Relaxed structures from a DFT study of CH3CHC(O)CHCCC adsorbed on Ir(211)

They can include metastable forms and reference structures, such as a clean host or a free molecule. Learned potentials proposed many of the starting structures, and made any amorphous part.

A slab (C7H5Ir72O), relaxed in rev-vdW-DF2 with the first 36 atoms held:
85
Lattice="10.5678 0 0 -2.1136 10.3543 0 0 0 25" pbc="T T F"
Ir 9.511 0.863 6
Ir 7.397 2.589 6
Ir 5.284 4.314 6
Ir 3.17 6.04 6
Ir 1.057 7.766 6
Ir -1.057 9.492 6
Ir 3.523 0 6.788
Ir 1.409 1.726 6.788
Ir -0.705 3.451 6.788
Ir 7.75 5.177 6.788
Ir 5.636 6.903 6.788
Ir 3.523 8.629 6.788
Ir 5.988 0.863 7.575
Ir 3.875 2.589 7.575
Ir 1.761 4.314 7.575
Ir -0.352 6.04 7.575
Ir 8.102 7.766 7.575
Ir 5.988 9.492 7.575
Ir 0 0 8.363
Ir 8.454 1.726 8.363
Ir 6.341 3.451 8.363
Ir 4.227 5.177 8.363
Ir 2.114 6.903 8.363
Ir 0 8.629 8.363
Ir 2.466 0.863 9.151
Ir 0.352 2.589 9.151
Ir 8.806 4.314 9.151
Ir 6.693 6.04 9.151
Ir 4.579 7.766 9.151
Ir 2.466 9.492 9.151
Ir 7.045 0 9.938
Ir 4.932 1.726 9.938
Ir 2.818 3.451 9.938
Ir 0.705 5.177 9.938
Ir -1.409 6.903 9.938
Ir 7.045 8.629 9.938
Ir 9.499 0.843 10.723
Ir 7.383 2.568 10.707
Ir 5.27 4.299 10.697
Ir 3.152 6.029 10.71
Ir 1.046 7.752 10.708
Ir -1.066 9.473 10.72
Ir 1.394 1.701 11.455
Ir 9.847 3.425 11.459
Ir 7.722 5.162 11.471
Ir 5.618 6.881 11.471
Ir 3.522 8.6 11.501
Ir 1.404 10.337 11.46
Ir 3.887 2.584 12.247
Ir 5.999 0.866 12.321
Ir 1.764 4.303 12.263
Ir -0.347 6.055 12.254
Ir 8.09 7.768 12.268
Ir 5.983 9.495 12.275
Ir 6.402 3.429 13.047
Ir 0.017 0.004 13.146
Ir 8.447 1.697 13.137
Ir 4.227 5.169 13.098
Ir 2.099 6.904 13.11
Ir 0.021 8.65 13.164
Ir 2.452 0.85 13.777
Ir 0.306 2.562 13.768
Ir 8.817 4.296 13.778
Ir 2.45 9.486 13.774
Ir 6.765 6.046 13.911
Ir 4.542 7.768 13.877
Ir 0.646 5.097 14.502
Ir -1.37 6.824 14.501
Ir 6.992 0.014 14.587
Ir 4.929 1.786 14.598
Ir 2.711 3.411 14.568
Ir 7.117 8.617 14.563
C 4.848 4.909 15.039
C 4.574 3.568 15.318
C 5.339 6.194 15.372
C 4.848 7.345 16.047
C 5.707 8.531 16.373
O 5.029 9.688 16.493
H 3.905 7.281 16.604
C 7.093 8.453 16.735
H 9.545 0.216 17.049
H 7.435 7.449 17.011
H -1.699 9.537 17.284
C 7.781 9.601 17.426
H 7.575 9.564 18.51

A slab (C7H5Ir72O), relaxed in rev-vdW-DF2 with the first 36 atoms held:
85
Lattice="10.5678 0 0 -2.1136 10.3543 0 0 0 25" pbc="T T F"
Ir 9.511 0.863 6
Ir 7.397 2.589 6
Ir 5.284 4.314 6
Ir 3.17 6.04 6
Ir 1.057 7.766 6
Ir -1.057 9.492 6
Ir 3.523 0 6.788
Ir 1.409 1.726 6.788
Ir -0.705 3.451 6.788
Ir 7.75 5.177 6.788
Ir 5.636 6.903 6.788
Ir 3.523 8.629 6.788
Ir 5.988 0.863 7.575
Ir 3.875 2.589 7.575
Ir 1.761 4.314 7.575
Ir -0.352 6.04 7.575
Ir 8.102 7.766 7.575
Ir 5.988 9.492 7.575
Ir 0 0 8.363
Ir 8.454 1.726 8.363
Ir 6.341 3.451 8.363
Ir 4.227 5.177 8.363
Ir 2.114 6.903 8.363
Ir 0 8.629 8.363
Ir 2.466 0.863 9.151
Ir 0.352 2.589 9.151
Ir 8.806 4.314 9.151
Ir 6.693 6.04 9.151
Ir 4.579 7.766 9.151
Ir 2.466 9.492 9.151
Ir 7.045 0 9.938
Ir 4.932 1.726 9.938
Ir 2.818 3.451 9.938
Ir 0.705 5.177 9.938
Ir -1.409 6.903 9.938
Ir 7.045 8.629 9.938
Ir 9.501 0.848 10.726
Ir 7.382 2.565 10.709
Ir 5.276 4.29 10.696
Ir 3.152 6.034 10.701
Ir 1.038 7.757 10.705
Ir -1.067 9.476 10.717
Ir 1.394 1.7 11.463
Ir 9.846 3.427 11.469
Ir 7.711 5.148 11.495
Ir 5.621 6.878 11.458
Ir 3.515 8.608 11.488
Ir 1.397 10.34 11.46
Ir 3.877 2.578 12.237
Ir 1.757 4.314 12.246
Ir 6.018 0.844 12.292
Ir -0.356 6.057 12.255
Ir 8.092 7.782 12.272
Ir 5.988 9.494 12.272
Ir 4.223 5.186 13.045
Ir 0.006 0.017 13.139
Ir 8.45 1.713 13.134
Ir 2.091 6.899 13.092
Ir 0.005 8.654 13.149
Ir 6.394 3.471 13.236
Ir 2.456 0.87 13.8
Ir 0.368 2.591 13.794
Ir 8.841 4.301 13.795
Ir 4.533 7.757 13.83
Ir 2.43 9.466 13.766
Ir 6.744 6.073 13.897
Ir 0.661 5.13 14.502
Ir -1.388 6.83 14.503
Ir 4.886 1.647 14.561
Ir 2.789 3.508 14.561
Ir 7.085 8.597 14.571
Ir 4.865 10.326 14.577
C 5.157 3.545 14.871
C 4.508 4.762 15.14
C 5.211 6.051 15.309
C 4.736 7.237 15.96
C 5.601 8.41 16.336
H 3.778 7.198 16.494
O 4.934 9.57 16.47
C 6.979 8.321 16.728
H 7.318 7.308 16.97
H 9.418 0.07 17.137
H -1.837 9.38 17.393
C 7.638 9.441 17.49
H 7.386 9.364 18.562

A slab (C7H5Ir72O), relaxed in rev-vdW-DF2 with the first 36 atoms held:
85
Lattice="10.5678 0 0 -2.1136 10.3543 0 0 0 25" pbc="T T F"
Ir 9.511 0.863 6
Ir 7.397 2.589 6
Ir 5.284 4.314 6
Ir 3.17 6.04 6
Ir 1.057 7.766 6
Ir -1.057 9.492 6
Ir 3.523 0 6.788
Ir 1.409 1.726 6.788
Ir -0.705 3.451 6.788
Ir 7.75 5.177 6.788
Ir 5.636 6.903 6.788
Ir 3.523 8.629 6.788
Ir 5.988 0.863 7.575
Ir 3.875 2.589 7.575
Ir 1.761 4.314 7.575
Ir -0.352 6.04 7.575
Ir 8.102 7.766 7.575
Ir 5.988 9.492 7.575
Ir 0 0 8.363
Ir 8.454 1.726 8.363
Ir 6.341 3.451 8.363
Ir 4.227 5.177 8.363
Ir 2.114 6.903 8.363
Ir 0 8.629 8.363
Ir 2.466 0.863 9.151
Ir 0.352 2.589 9.151
Ir 8.806 4.314 9.151
Ir 6.693 6.04 9.151
Ir 4.579 7.766 9.151
Ir 2.466 9.492 9.151
Ir 7.045 0 9.938
Ir 4.932 1.726 9.938
Ir 2.818 3.451 9.938
Ir 0.705 5.177 9.938
Ir -1.409 6.903 9.938
Ir 7.045 8.629 9.938
Ir 9.496 0.847 10.721
Ir 7.382 2.574 10.714
Ir 5.273 4.299 10.705
Ir 3.164 6.019 10.708
Ir 1.045 7.749 10.696
Ir -1.071 9.474 10.71
Ir 1.388 1.703 11.458
Ir 9.844 3.432 11.452
Ir 7.734 5.162 11.459
Ir 5.613 6.896 11.496
Ir 3.509 8.6 11.477
Ir 1.406 10.326 11.474
Ir -0.363 6.05 12.246
Ir 5.993 0.846 12.276
Ir 3.887 2.6 12.252
Ir 1.751 4.314 12.262
Ir 8.111 7.773 12.308
Ir 5.989 9.486 12.29
Ir 8.462 1.742 13.142
Ir 4.232 5.159 13.104
Ir 2.101 6.895 13.086
Ir -0.029 8.688 13.053
Ir 8.434 10.342 13.142
Ir 6.354 3.469 13.161
Ir 2.454 0.871 13.78
Ir 0.337 2.538 13.766
Ir 8.795 4.292 13.772
Ir 6.689 6.01 13.764
Ir 4.59 7.718 13.882
Ir 2.468 9.559 13.933
Ir 7.072 0.123 14.532
Ir 4.847 1.752 14.505
Ir 2.754 3.381 14.504
Ir 0.683 5.063 14.565
Ir -1.362 6.909 14.594
Ir 7.051 8.539 14.599
C 1.7 7.471 15.021
C 0.45 6.917 15.315
C 2.884 8.155 15.37
C 4.082 7.75 16.038
C 5.145 8.714 16.41
H 4.103 6.759 16.503
O 4.822 9.986 16.498
H 6.296 6.116 16.684
C 6.51 8.294 16.693
H 7.063 9.1 17.199
H 7.836 6.712 17.319
C 6.757 6.918 17.282
H 6.363 6.857 18.312

A slab (C7H5Ir72O), relaxed in rev-vdW-DF2 with the first 36 atoms held:
85
Lattice="10.5678 0 0 -2.1136 10.3543 0 0 0 25" pbc="T T F"
Ir 9.511 0.863 6
Ir 7.397 2.589 6
Ir 5.284 4.314 6
Ir 3.17 6.04 6
Ir 1.057 7.766 6
Ir -1.057 9.492 6
Ir 3.523 0 6.788
Ir 1.409 1.726 6.788
Ir -0.705 3.451 6.788
Ir 7.75 5.177 6.788
Ir 5.636 6.903 6.788
Ir 3.523 8.629 6.788
Ir 5.988 0.863 7.575
Ir 3.875 2.589 7.575
Ir 1.761 4.314 7.575
Ir -0.352 6.04 7.575
Ir 8.102 7.766 7.575
Ir 5.988 9.492 7.575
Ir 0 0 8.363
Ir 8.454 1.726 8.363
Ir 6.341 3.451 8.363
Ir 4.227 5.177 8.363
Ir 2.114 6.903 8.363
Ir 0 8.629 8.363
Ir 2.466 0.863 9.151
Ir 0.352 2.589 9.151
Ir 8.806 4.314 9.151
Ir 6.693 6.04 9.151
Ir 4.579 7.766 9.151
Ir 2.466 9.492 9.151
Ir 7.045 0 9.938
Ir 4.932 1.726 9.938
Ir 2.818 3.451 9.938
Ir 0.705 5.177 9.938
Ir -1.409 6.903 9.938
Ir 7.045 8.629 9.938
Ir 9.495 0.842 10.716
Ir 7.387 2.573 10.712
Ir 5.266 4.295 10.712
Ir 3.154 6.02 10.721
Ir 1.055 7.743 10.717
Ir -1.072 9.476 10.713
Ir 1.397 1.712 11.447
Ir 5.622 6.881 11.447
Ir 9.844 3.426 11.461
Ir 7.732 5.15 11.463
Ir 3.507 8.604 11.467
Ir 1.39 10.325 11.453
Ir -0.35 6.042 12.245
Ir 5.996 0.866 12.27
Ir 3.903 2.583 12.287
Ir 1.758 4.326 12.275
Ir 8.108 7.764 12.272
Ir 5.977 9.513 12.285
Ir 10.565 0.001 13.138
Ir 8.458 1.736 13.134
Ir 6.332 3.446 13.149
Ir 4.219 5.183 13.128
Ir -0.03 8.667 13.069
Ir 2.144 6.926 13.266
Ir 2.445 0.887 13.768
Ir 0.329 2.53 13.766
Ir 8.783 4.284 13.773
Ir 6.672 6.001 13.767
Ir 4.651 7.724 13.775
Ir 2.477 9.539 13.798
Ir 2.736 3.397 14.507
Ir 7.03 8.539 14.507
Ir 4.895 1.73 14.572
Ir 0.672 5.053 14.578
Ir 9.124 6.883 14.571
Ir 4.95 10.283 14.599
C 1.536 7.595 15.135
C 0.345 6.889 15.321
C 2.297 8.669 15.634
C 5.876 0.043 16.544
O 5.071 1.134 16.471
H 7.404 2.359 16.672
C 3.053 9.087 16.676
C 7.285 0.194 16.762
H 8.971 1.533 16.87
C 7.909 1.509 17.15
H 5.657 9.655 17.17
H 3.22 8.475 17.57
H 7.841 1.641 18.244

A slab (C7H5Ir72O), relaxed in rev-vdW-DF2 with the first 36 atoms held:
85
Lattice="10.5678 0 0 -2.1136 10.3543 0 0 0 25" pbc="T T F"
Ir 9.511 0.863 6
Ir 7.397 2.589 6
Ir 5.284 4.314 6
Ir 3.17 6.04 6
Ir 1.057 7.766 6
Ir -1.057 9.492 6
Ir 3.523 0 6.788
Ir 1.409 1.726 6.788
Ir -0.705 3.451 6.788
Ir 7.75 5.177 6.788
Ir 5.636 6.903 6.788
Ir 3.523 8.629 6.788
Ir 5.988 0.863 7.575
Ir 3.875 2.589 7.575
Ir 1.761 4.314 7.575
Ir -0.352 6.04 7.575
Ir 8.102 7.766 7.575
Ir 5.988 9.492 7.575
Ir 0 0 8.363
Ir 8.454 1.726 8.363
Ir 6.341 3.451 8.363
Ir 4.227 5.177 8.363
Ir 2.114 6.903 8.363
Ir 0 8.629 8.363
Ir 2.466 0.863 9.151
Ir 0.352 2.589 9.151
Ir 8.806 4.314 9.151
Ir 6.693 6.04 9.151
Ir 4.579 7.766 9.151
Ir 2.466 9.492 9.151
Ir 7.045 0 9.938
Ir 4.932 1.726 9.938
Ir 2.818 3.451 9.938
Ir 0.705 5.177 9.938
Ir -1.409 6.903 9.938
Ir 7.045 8.629 9.938
Ir 9.493 0.839 10.726
Ir 7.386 2.566 10.727
Ir 5.266 4.293 10.713
Ir 3.161 6.018 10.707
Ir 1.048 7.752 10.697
Ir -1.079 9.474 10.706
Ir 1.395 1.708 11.449
Ir 5.624 6.883 11.449
Ir 9.846 3.429 11.458
Ir 7.731 5.15 11.463
Ir 3.508 8.613 11.468
Ir 1.391 10.326 11.464
Ir -0.343 6.047 12.244
Ir 5.991 0.863 12.282
Ir 3.899 2.582 12.279
Ir 1.753 4.325 12.276
Ir 8.115 7.761 12.279
Ir 5.972 9.521 12.305
Ir 2.147 6.898 13.048
Ir 0 -0.001 13.14
Ir 4.234 5.165 13.134
Ir -0.016 8.655 13.054
Ir 8.453 1.72 13.165
Ir 6.346 3.446 13.15
Ir 2.442 0.885 13.771
Ir 0.331 2.551 13.769
Ir 8.807 4.304 13.773
Ir 6.687 6.007 13.775
Ir 4.621 7.701 13.755
Ir 2.423 9.484 13.792
Ir 2.73 3.408 14.501
Ir 7.029 8.518 14.513
Ir 4.869 1.746 14.556
Ir 0.709 5.162 14.565
Ir -1.387 6.905 14.574
Ir 4.907 10.23 14.645
C 0.454 6.978 15.428
C 1.372 7.88 15.793
C 2.289 8.825 15.775
H 7.329 2.739 16.4
C 3.513 9.278 16.387
O 5.078 1.299 16.514
C 5.986 0.322 16.566
H 8.966 2.067 16.622
C 7.405 0.593 16.685
C 7.916 1.98 16.935
H 4.132 8.54 16.911
H 5.874 10.145 17.154
H 7.864 2.205 18.015
